Relaxed surfaces of LaCsSr2Ir4Ru4Si4As4 (P4/mmm)

Miller indices refer to the conventional cell with roughly a = 4.1 Å, c = 23.3 Å. A slab's termination, or an adsorbate's site, needn't be the most stable one. Unless it was free, the lattice is the bulk crystal's, which may come from another functional.

A (001) slab (8 As, 2 Cs, 8 Ir, 2 La, 8 Ru, 8 Si and 4 Sr atoms), relaxed in r2SCAN:
40
Lattice="5.8689 0 0 0 5.8689 0 0 0 39.3763" pbc="T T F"
Cs 0 0 8.518
As 2.934 0 10.559
As 0 2.934 10.559
Ru 1.476 1.476 11.807
Ru 4.392 1.476 11.807
Ru 1.476 4.392 11.807
Ru 4.392 4.392 11.807
As 0 0 13.029
As 2.934 2.934 13.062
Sr 2.934 0 14.431
Sr 0 2.934 14.431
Si 0 0 15.932
Si 2.934 2.934 15.938
Ir 1.467 1.467 17.12
Ir 4.402 1.467 17.12
Ir 1.467 4.402 17.12
Ir 4.402 4.402 17.12
Si 2.934 0 18.356
Si 0 2.934 18.356
La 0 0 19.689
La 2.934 2.934 19.687
Si 2.934 0 21.02
Si 0 2.934 21.02
Ir 1.468 1.468 22.256
Ir 4.401 1.468 22.256
Ir 1.468 4.401 22.256
Ir 4.401 4.401 22.256
Si 0 0 23.438
Si 2.934 2.934 23.444
Sr 2.934 0 24.946
Sr 0 2.934 24.946
As 0 0 26.314
As 2.934 2.934 26.348
Ru 1.458 1.458 27.57
Ru 4.411 1.458 27.57
Ru 1.458 4.411 27.57
Ru 4.411 4.411 27.57
As 2.934 0 28.817
As 0 2.934 28.817
Cs 2.934 2.934 30.858

A (101) slab (12 As, 3 Cs, 12 Ir, 3 La, 12 Ru, 12 Si and 6 Sr atoms), relaxed in r2SCAN with the first 24 atoms held:
60
Lattice="4.1499 0 0 0 23.3677 0 0 0 28.8759" pbc="T T F"
Ir 2.075 1.053 12.308
As 2.075 12.551 12.274
Si 0 2.22 12.518
Ru 0 13.774 12.495
As 0 5.057 13.03
Sr 2.075 16.352 12.96
Ru 2.075 6.277 13.25
Ir 0 18.998 13.437
Si 2.075 20.214 13.657
Cs 0 9.841 13.893
Si 2.075 22.837 14.13
Ir 0 0.685 14.35
Ru 2.075 13.406 14.537
Sr 2.075 3.331 14.827
As 0 14.625 14.757
Ru 0 5.908 15.292
Si 0 17.463 15.269
As 2.075 7.132 15.513
Ir 2.075 18.63 15.479
La 0 21.157 15.935
Ir 2.075 0.316 16.391
As 2.075 11.814 16.358
Si 0 1.483 16.602
Ru 0 13.037 16.579
As 2.075 13.689 8.112
Ru 0 14.727 8.514
Sr 2.075 17.384 8.646
As 0 5.892 8.917
Ru 2.075 6.985 9.279
Si 2.075 20.788 9.365
Cs 0 10.687 9.522
Ir 0 19.787 9.552
Si 2.075 0.349 9.882
Ir 0 1.236 10.402
Sr 2.075 3.895 10.376
Ru 2.075 14.234 10.457
As 0 15.467 10.753
Ru 0 6.617 11.205
Si 0 18.179 11.221
Ir 2.075 19.283 11.447
As 2.075 7.893 11.459
La 0 21.906 11.604
As 0 4.229 17.063
Ru 2.075 5.467 17.327
Sr 2.075 15.663 17.261
Ir 0 18.381 17.491
Si 2.075 19.546 17.665
Si 2.075 22.034 18.093
Cs 0 9.045 18.255
Ir 0 23.197 18.381
Ru 2.075 12.734 18.532
As 0 13.805 18.895
Sr 2.075 2.406 19.266
Ru 0 5.079 19.27
Ir 2.075 18.038 19.424
Si 0 17.107 19.631
As 2.075 6.098 19.651
Ir 2.075 22.59 20.309
La 0 20.236 20.393
Si 0 23.362 20.856

A (113) slab (16 As, 4 Cs, 16 Ir, 4 La, 16 Ru, 16 Si and 8 Sr atoms), relaxed in r2SCAN with the first 33 atoms held:
80
Lattice="5.8689 0 0 2.9344 24.6237 0 0 0 27.4507" pbc="T T F"
Si 2.934 0.358 11.905
Cs 5.869 8.64 11.933
Ru 4.402 12.547 11.858
Ru 7.336 12.547 11.858
Ru 1.467 4.733 12.008
Ru 4.402 4.733 12.008
Si 2.934 16.922 11.961
Sr 5.869 1.763 12.442
As 2.934 10.862 12.783
Si 5.869 19.183 12.827
As 2.934 3.051 12.935
Ir 4.402 23.35 12.851
Ir 7.336 23.35 12.851
La 2.934 20.427 13.303
As 5.869 13.18 13.671
As 5.869 5.369 13.823
Ir 4.402 17.505 13.755
Ir 7.336 17.505 13.755
Si 5.869 21.672 13.78
Sr 2.934 14.468 14.164
Ru 1.467 11.498 14.598
Ru 4.402 11.498 14.598
Si 2.934 23.932 14.645
Ru 1.467 3.684 14.749
Ru 4.402 3.684 14.749
Cs 2.934 7.591 14.673
Si 5.869 15.873 14.702
Sr 2.934 0.713 15.183
As 5.869 9.812 15.524
Si 2.934 18.133 15.567
Ir 4.402 22.301 15.592
Ir 7.336 22.301 15.592
As 5.869 2.002 15.676
As 5.869 15.351 8.259
As 5.869 7.208 8.462
Sr 2.934 16.721 8.461
Ir 4.318 19.616 8.469
Ir 7.419 19.616 8.469
Cs 2.934 9.742 8.688
Si 5.869 1.172 9.12
Ru 4.346 13.775 9.236
Ru 7.392 13.775 9.236
Si 5.869 18.027 9.201
Sr 2.934 2.727 9.422
Ru 1.622 5.8 9.413
Ru 4.247 5.8 9.413
La 5.869 21.76 9.562
As 5.869 12.045 9.981
As 5.869 4.13 10.159
Si 2.934 20.253 10.203
Ir 4.378 24.418 10.223
Ir 7.359 24.418 10.223
As 2.934 14.329 11.039
Si 2.934 22.715 11.048
Ir 4.413 18.533 11.064
Ir 7.325 18.533 11.064
As 2.934 6.546 11.272
Sr 5.869 15.525 11.42
La 5.869 19.449 15.972
As 2.934 12.252 16.412
Ir 4.404 16.494 16.51
Ir 7.333 16.494 16.51
Si 2.934 20.637 16.507
As 2.934 4.232 16.622
Ru 1.342 10.626 17.3
Ru 4.526 10.626 17.3
Ru 1.44 2.522 17.431
Ru 4.429 2.522 17.431
Sr 5.869 13.56 17.362
Si 5.869 22.83 17.441
Si 2.934 14.934 17.502
Cs 5.869 6.605 17.919
Si 5.869 17.265 18.208
Ir 4.429 21.089 18.218
Ir 7.309 21.089 18.218
Sr 2.934 24.119 18.174
As 2.934 9.209 18.258
As 2.934 0.92 18.38
La 2.934 18.304 18.86
Si 5.869 19.499 19.101

A (102) slab (12 As, 3 Cs, 12 Ir, 3 La, 12 Ru, 12 Si and 6 Sr atoms), relaxed in r2SCAN:
60
Lattice="4.1499 0 0 0 24.4482 0 0 0 27.4877" pbc="T T F"
Si 2.075 1.265 8.191
As 0 6.477 8.216
Si 0 20.171 8.456
As 2.075 14.083 8.667
Ru 2.075 7.453 8.811
Ir 0 1.56 8.92
Ir 2.075 20.818 9.136
Ru 0 15.028 9.203
Sr 2.075 4.256 9.364
La 0 23.103 9.51
Cs 0 10.961 9.606
Sr 2.075 17.615 9.637
Ru 0 6.654 10.611
Ir 2.075 1.07 10.803
Ir 0 20.046 10.963
As 2.075 7.849 11.136
Ru 2.075 14.385 11.057
Si 0 2.118 11.187
Si 2.075 21.14 11.424
As 0 15.564 11.513
As 0 4.724 12.076
Si 2.075 23.617 12.247
Si 0 18.155 12.426
Ru 2.075 5.878 12.526
As 2.075 12.484 12.58
Ir 0 0.285 12.701
Ir 2.075 19.22 12.85
Ru 0 13.653 13.01
Sr 2.075 2.75 13.6
Cs 0 9.406 13.744
La 0 21.631 13.744
Sr 2.075 16.063 13.888
Ru 0 5.159 14.477
Ir 2.075 24.041 14.637
Ir 0 18.528 14.787
As 2.075 6.329 14.907
Ru 2.075 12.935 14.962
Si 0 0.658 15.062
Si 2.075 19.644 15.241
As 0 14.088 15.412
As 0 3.249 15.974
Si 2.075 22.121 16.063
Si 0 16.695 16.3
Ru 2.075 4.428 16.43
As 2.075 10.964 16.351
Ir 0 23.215 16.525
Ir 2.075 17.743 16.685
Ru 0 12.158 16.877
Sr 2.075 1.198 17.851
Cs 0 7.852 17.881
La 0 20.158 17.978
Sr 2.075 14.557 18.123
Ru 0 3.784 18.285
Ir 2.075 22.443 18.352
Ir 0 17.252 18.567
Ru 2.075 11.36 18.677
As 2.075 4.729 18.821
Si 0 23.09 19.031
As 0 12.336 19.272
Si 2.075 17.548 19.296

A (100) slab (12 As, 3 Cs, 12 Ir, 3 La, 12 Ru, 12 Si and 6 Sr atoms), relaxed in r2SCAN with the first 20 atoms held:
60
Lattice="4.1499 0 0 0 22.9963 0 0 0 26.7548" pbc="T T F"
La 0 0 12.34
Ir 2.075 2.568 12.34
Si 0 3.753 12.34
As 0 6.637 12.34
Ru 2.075 7.876 12.34
Cs 0 11.498 12.34
Ru 2.075 15.12 12.34
As 0 16.36 12.34
Si 0 19.243 12.34
Ir 2.075 20.428 12.34
Si 2.075 1.333 14.415
Ir 0 2.568 14.415
Sr 2.075 5.257 14.415
Ru 0 7.876 14.415
As 2.075 9.119 14.415
As 2.075 13.877 14.415
Ru 0 15.12 14.415
Sr 2.075 17.739 14.415
Ir 0 20.428 14.415
Si 2.075 21.663 14.415
La 0 0 7.821
Si 0 3.19 7.941
Si 0 19.806 7.941
Cs 0 11.498 8.046
As 0 6.792 8.088
As 0 16.205 8.088
Ir 2.075 2.337 8.329
Ru 2.075 7.904 8.291
Ru 2.075 15.092 8.291
Ir 2.075 20.659 8.329
Sr 2.075 5.153 9.988
Sr 2.075 17.843 9.988
Ir 0 2.443 10.309
Ru 0 7.864 10.252
As 2.075 9.161 10.297
As 2.075 13.835 10.297
Ru 0 15.132 10.252
Ir 0 20.553 10.309
Si 2.075 1.261 10.365
Si 2.075 21.735 10.365
Ir 2.075 2.633 16.425
Si 0 3.764 16.449
As 0 6.512 16.427
As 0 16.484 16.427
Si 0 19.233 16.449
Ir 2.075 20.363 16.425
Ru 2.075 7.779 16.5
Ru 2.075 15.218 16.5
La 0 0 16.758
Cs 0 11.498 16.916
Ir 0 2.479 18.377
Ir 0 20.518 18.377
Ru 0 7.628 18.503
Ru 0 15.368 18.503
Si 2.075 1.549 18.748
As 2.075 8.715 18.716
As 2.075 14.281 18.716
Si 2.075 21.447 18.748
Sr 2.075 4.994 18.854
Sr 2.075 18.002 18.854

A (201) slab (20 As, 5 Cs, 20 Ir, 5 La, 20 Ru, 20 Si and 10 Sr atoms), relaxed in r2SCAN with the first 39 atoms held:
100
Lattice="4.1499 0 0 0 46.1794 0 0 0 26.9359" pbc="T T F"
Ir 0 20.159 11.496
Ir 2.075 43.249 11.496
Si 2.075 21.389 11.607
La 0 45.806 11.727
Si 2.075 24.044 11.846
Ir 2.075 2.185 11.957
Ir 0 25.274 11.957
Si 0 3.365 12.064
Sr 2.075 27.953 12.199
As 0 6.237 12.323
Ru 2.075 7.471 12.434
Ru 0 30.561 12.434
As 2.075 31.799 12.546
Cs 0 11.079 12.76
As 2.075 36.538 12.974
Ru 2.075 14.686 13.085
Ru 0 37.776 13.085
As 0 15.92 13.197
Sr 2.075 40.384 13.321
Si 0 18.792 13.456
Ir 2.075 19.973 13.563
Ir 0 43.063 13.563
Si 2.075 44.293 13.673
La 0 22.53 13.793
Si 2.075 0.768 13.913
Ir 0 1.998 14.024
Ir 2.075 25.088 14.024
Si 0 26.268 14.131
Sr 2.075 4.677 14.266
As 0 29.14 14.39
Ru 0 7.285 14.501
Ru 2.075 30.374 14.501
As 2.075 8.523 14.613
Cs 0 33.982 14.827
As 2.075 13.261 15.04
Ru 0 14.5 15.152
Ru 2.075 37.589 15.152
As 0 38.824 15.263
Sr 2.075 17.108 15.387
As 0 6.703 8.152
Ru 2.075 7.827 8.416
Cs 0 11.429 8.469
As 2.075 37.32 8.728
As 0 16.058 8.912
Ru 2.075 14.928 9.043
Si 0 19.788 9.03
Ru 0 38.389 9.041
Sr 2.075 41.058 8.95
La 0 23.029 9.32
Si 2.075 44.65 9.407
Ir 2.075 20.574 9.496
Ir 0 43.606 9.607
Si 2.075 1.176 9.667
Si 0 26.33 9.733
Sr 2.075 4.842 9.787
Ir 2.075 25.41 10.004
Ir 0 2.167 10.058
As 0 29.549 10.217
Ru 0 7.628 10.366
Cs 0 34.451 10.419
As 2.075 8.923 10.513
Ru 2.075 30.666 10.471
Sr 2.075 17.576 10.918
As 2.075 13.558 10.962
Ru 0 14.862 11.008
Ru 2.075 38.055 11.015
As 0 39.315 11.207
Si 0 42.121 11.393
Si 0 41.68 15.485
Ir 0 19.883 15.579
Ir 2.075 42.815 15.559
Si 2.075 21.057 15.666
Si 2.075 23.589 15.862
Ir 2.075 1.876 16.036
Ir 0 24.773 16.054
La 0 45.408 16.145
Si 0 3.002 16.159
As 0 5.75 16.384
Ru 0 30.152 16.503
Ru 2.075 7.006 16.569
Sr 2.075 27.426 16.698
As 2.075 31.214 16.753
Ru 2.075 14.42 17.104
Cs 0 10.622 17.181
As 2.075 36.378 17.231
Ru 0 37.484 17.176
As 0 15.553 17.359
Ir 2.075 19.64 17.506
Ir 0 42.771 17.524
Sr 2.075 40.179 17.698
Si 0 18.692 17.759
Ir 0 1.556 17.97
Ir 2.075 24.288 18.031
Si 2.075 43.667 17.971
Si 2.075 0.595 18.251
La 0 21.927 18.294
Ru 0 6.686 18.549
Si 0 25.1 18.505
Sr 2.075 4.028 18.661
As 2.075 7.75 18.857

A (112) slab (16 As, 4 Cs, 16 Ir, 4 La, 16 Ru, 16 Si and 8 Sr atoms), relaxed in r2SCAN with the first 29 atoms held:
80
Lattice="5.8689 0 0 0 23.7333 0 0 0 27.5548" pbc="T T F"
Sr 2.934 15.737 11.79
As 2.934 4.254 11.888
Si 0 17.194 12.162
Ir 1.467 23.682 12.303
Ir 4.402 23.682 12.303
As 0 6.659 12.502
Ru 1.467 12.837 12.564
Ru 4.402 12.837 12.564
Si 2.934 19.539 12.76
Cs 2.934 8.964 13.09
La 0 20.831 13.09
Si 2.934 22.122 13.42
Ru 1.467 5.092 13.616
Ru 4.402 5.092 13.616
As 0 11.269 13.678
Ir 1.467 17.98 13.877
Ir 4.402 17.98 13.877
Si 0 0.734 14.018
As 2.934 13.675 14.292
Sr 2.934 2.191 14.39
Sr 0 15.011 14.633
As 0 3.528 14.731
Si 2.934 16.468 15.005
Ir 1.467 22.956 15.147
Ir 4.402 22.956 15.147
As 2.934 5.934 15.345
Ru 1.467 12.111 15.407
Ru 4.402 12.111 15.407
Si 0 18.814 15.604
Ir 1.396 19.469 8.382
Ir 4.473 19.469 8.382
Si 0 2.193 8.515
Sr 2.934 3.607 8.583
As 2.934 15.206 8.666
Sr 0 16.6 8.715
As 0 4.918 8.975
Si 2.934 17.976 9.305
La 2.934 21.709 9.387
Ir 1.447 0.779 9.585
Ir 4.422 0.779 9.585
As 2.934 7.22 9.686
Cs 0 9.758 9.798
Ru 1.41 13.756 9.817
Ru 4.459 13.756 9.817
Si 0 20.304 10.018
Si 0 22.885 10.561
Ru 1.437 5.776 10.721
Ru 4.432 5.776 10.721
As 2.934 12.123 10.759
Ir 1.473 18.699 11.086
Ir 4.396 18.699 11.086
Si 2.934 1.468 11.208
As 0 14.512 11.548
Sr 0 2.883 11.611
La 2.934 20.161 15.849
Cs 0 8.258 15.914
Si 0 21.39 16.237
As 2.934 10.413 16.357
Ru 1.481 4.337 16.457
Ru 4.388 4.337 16.457
Ir 1.467 17.279 16.729
Ir 4.401 17.279 16.729
Si 2.934 23.632 16.926
As 0 12.99 17.141
Sr 0 1.267 17.587
As 2.934 2.717 17.598
Sr 2.934 14.399 17.836
Si 0 15.861 17.908
Ir 1.498 22.01 17.898
Ir 4.371 22.01 17.898
As 0 5.393 18.083
Ru 1.623 11.404 18.106
Ru 4.246 11.404 18.106
Si 2.934 18.238 18.317
La 0 19.352 18.859
Si 2.934 20.54 18.968
Ru 1.349 3.733 19.095
Ru 4.52 3.733 19.095
As 0 10.13 19.222
Cs 2.934 7.57 19.258

A (103) slab (12 As, 3 Cs, 12 Ir, 3 La, 12 Ru, 12 Si and 6 Sr atoms), relaxed in r2SCAN with the first 26 atoms held:
60
Lattice="4.1499 0 0 0 26.15 0 0 0 27.9826" pbc="T T F"
Cs 0 6.16 11.802
Si 0 14.947 11.839
Ru 0 1.987 11.902
Ir 2.075 15.989 12.404
Si 2.075 20.407 12.436
As 2.075 3.08 12.494
Sr 2.075 12.636 12.948
Ir 0 21.493 13.024
As 0 26.059 13.137
Ru 2.075 9.345 13.526
La 0 18.247 13.626
Ru 2.075 0.999 13.727
As 0 10.435 14.116
Ir 0 15.001 14.228
Sr 2.075 23.858 14.305
As 2.075 7.264 14.759
Si 2.075 16.087 14.816
Ir 2.075 20.505 14.849
Ru 0 8.357 15.351
Si 0 21.548 15.413
Cs 0 4.184 15.451
Si 0 12.971 15.489
Ru 0 0.011 15.551
As 2.075 1.104 16.143
Ir 2.075 14.013 16.053
Si 2.075 18.431 16.086
Si 0 17.459 8.198
Si 2.075 23.08 8.728
Ir 2.075 18.07 8.967
Sr 2.075 14.892 9.183
As 0 2.012 9.487
Ir 0 23.249 9.484
La 0 20.269 9.619
Ru 2.075 11.551 10.042
Ru 2.075 2.923 10.149
As 0 12.634 10.443
Sr 2.075 25.859 10.39
Ir 0 17.059 10.677
As 2.075 9.403 11.112
Si 2.075 18.089 11.274
Ir 2.075 22.514 11.281
Ru 0 10.491 11.701
Si 0 23.504 11.805
Ir 0 19.464 16.632
As 0 24.027 16.707
Sr 2.075 10.632 16.886
Ru 2.075 7.263 17.143
Ru 2.075 25.12 17.349
La 0 16.203 17.606
As 0 8.362 17.798
Ir 0 13.222 17.81
Sr 2.075 21.69 18.241
As 2.075 5.233 18.418
Ir 2.075 18.45 18.373
Si 2.075 13.412 18.574
Ru 0 6.241 18.85
Si 0 18.957 19.117
Ru 0 24.171 19.072
Cs 0 1.999 19.201
As 2.075 25.012 19.761

A (111) slab (16 As, 4 Cs, 16 Ir, 4 La, 16 Ru, 16 Si and 8 Sr atoms), relaxed in r2SCAN with the first 34 atoms held:
80
Lattice="5.8689 0 0 2.9344 23.1827 0 0 0 29.3453" pbc="T T F"
Ru 1.467 6.884 12.423
Ru 4.402 6.884 12.423
Si 5.869 18.345 12.406
Si 2.934 20.746 12.713
La 5.869 22.068 12.881
Si 5.869 0.208 13.05
Ru 4.402 14.07 13.34
Ru 7.336 14.07 13.34
Si 2.934 2.609 13.356
Sr 5.869 4.101 13.547
As 2.934 5.469 13.721
As 5.869 7.932 14.036
Ir 4.402 19.335 14.012
Ir 7.336 19.335 14.012
Cs 2.934 10.291 14.337
As 5.869 12.651 14.638
Ir 1.467 1.247 14.662
Ir 4.402 1.247 14.662
As 2.934 15.114 14.952
Sr 5.869 16.482 15.127
Ru 1.467 6.513 15.334
Ru 4.402 6.513 15.334
Si 2.934 17.974 15.317
Si 5.869 20.375 15.623
La 2.934 21.697 15.792
Si 5.869 23.019 15.961
Si 5.869 2.237 16.267
Ru 4.402 13.699 16.251
Ru 7.336 13.699 16.251
Sr 2.934 3.729 16.458
As 5.869 5.098 16.632
As 2.934 7.56 16.946
Ir 4.402 18.964 16.922
Ir 7.336 18.964 16.922
Ir 4.447 20.21 8.426
Ir 7.291 20.21 8.426
Sr 5.869 17.375 9.05
As 2.934 15.982 9.181
Si 2.934 18.783 9.478
La 2.934 22.428 9.571
Si 5.869 21.225 9.938
Si 2.934 0.493 10.223
Sr 2.934 4.467 10.502
Ru 4.46 14.675 10.5
Ru 7.278 14.675 10.5
Si 5.869 3.043 10.609
As 5.869 5.76 10.831
Cs 5.869 10.701 10.995
As 2.934 8.216 11.226
Ir 4.403 19.702 11.166
Ir 7.335 19.702 11.166
As 2.934 13.165 11.625
Ir 1.472 1.615 11.743
Ir 4.397 1.615 11.743
As 5.869 15.62 12.136
Sr 2.934 16.873 12.21
Cs 5.869 9.924 17.227
As 2.934 12.121 17.397
Ir 1.469 0.882 17.509
Ir 4.399 0.882 17.509
As 5.869 14.762 17.875
Si 5.869 17.676 18.208
Ru 1.484 6.099 18.25
Ru 4.385 6.099 18.25
Sr 2.934 16.238 18.36
Si 2.934 20.077 18.431
Si 2.934 22.531 18.708
Ru 4.245 13.308 19.019
Ru 7.493 13.308 19.019
La 5.869 21.324 19.149
Si 2.934 1.727 19.212
As 2.934 4.626 19.582
Sr 5.869 3.208 19.654
As 5.869 7.335 19.741
Ir 1.405 0.323 20.254
Ir 4.464 0.323 20.254
As 5.869 12.174 20.278
Cs 2.934 9.642 20.637
Ru 1.328 5.786 20.942
Ru 4.541 5.786 20.942

A (110) slab (16 As, 4 Cs, 16 Ir, 4 La, 16 Ru, 16 Si and 8 Sr atoms), relaxed in r2SCAN with the first 40 atoms held:
80
Lattice="5.8689 0 0 0 22.9963 0 0 0 29.5849" pbc="T T F"
La 0 0 12.592
Si 2.934 1.333 12.592
Si 0 3.753 12.592
Sr 2.934 5.257 12.592
As 0 6.637 12.592
As 2.934 9.119 12.592
Cs 0 11.498 12.592
As 2.934 13.877 12.592
As 0 16.36 12.592
Sr 2.934 17.739 12.592
Si 0 19.243 12.592
Si 2.934 21.663 12.592
Ir 1.467 2.568 14.059
Ir 4.402 2.568 14.059
Ru 1.467 7.876 14.059
Ru 4.402 7.876 14.059
Ru 1.467 15.12 14.059
Ru 4.402 15.12 14.059
Ir 1.467 20.428 14.059
Ir 4.402 20.428 14.059
La 2.934 0 15.526
Si 0 1.333 15.526
Si 2.934 3.753 15.526
Sr 0 5.257 15.526
As 2.934 6.637 15.526
As 0 9.119 15.526
Cs 2.934 11.498 15.526
As 0 13.877 15.526
As 2.934 16.36 15.526
Sr 0 17.739 15.526
Si 2.934 19.243 15.526
Si 0 21.663 15.526
Ir 1.467 2.568 16.993
Ir 4.402 2.568 16.993
Ru 1.467 7.876 16.993
Ru 4.402 7.876 16.993
Ru 1.467 15.12 16.993
Ru 4.402 15.12 16.993
Ir 1.467 20.428 16.993
Ir 4.402 20.428 16.993
Ir 1.415 2.448 8.419
Ir 4.454 2.448 8.419
La 2.934 0.094 9.259
Sr 0 5.227 9.452
Si 2.934 3.725 9.642
Sr 0 17.734 9.592
As 2.934 6.644 9.707
As 2.934 16.311 9.706
Si 0 1.226 9.785
Si 2.934 19.207 9.795
Si 0 21.763 9.757
Ir 1.463 20.433 11.113
Ir 4.406 20.433 11.113
Ir 1.471 2.577 11.19
Ir 4.398 2.577 11.19
Ru 1.444 7.796 11.179
Ru 4.425 7.796 11.179
Ru 1.438 15.183 11.184
Ru 4.43 15.183 11.184
Si 2.934 1.282 18.349
As 2.934 9.293 18.325
As 2.934 13.682 18.308
Si 2.934 21.815 18.345
Si 0 3.678 18.442
As 0 6.616 18.472
Cs 0 11.479 18.454
As 0 16.341 18.521
Si 0 19.395 18.572
Sr 2.934 5.085 18.772
Sr 2.934 17.888 18.862
La 0 22.963 18.911
Ru 1.622 7.918 19.79
Ru 4.247 7.918 19.79
Ru 1.619 15.012 19.8
Ru 4.25 15.012 19.8
Ir 1.529 20.668 19.773
Ir 4.34 20.668 19.773
As 0 8.891 21.177
As 0 14.011 21.171
Cs 2.934 11.459 21.716
